Relaxed crystal structures

AlGeBO5 (Pnnm), relaxed in r2SCAN:
{"group": "Pnnm", "cell": {"a": 7.441, "b": 7.627, "c": 5.465}, "sites": [["Ge", "4e", 0, 0, 0.243], ["Al", "4g", 0.3634, 0.1308, 0.5], ["B", "4g", 0.236, 0.2541, 0], ["O", "4g", 0.4014, 0.3677, 0.5], ["O", "4g", 0.4164, 0.357, 0], ["O", "4g", 0.1056, 0.3911, 0], ["O", "8h", 0.2228, 0.1424, 0.2251]]}
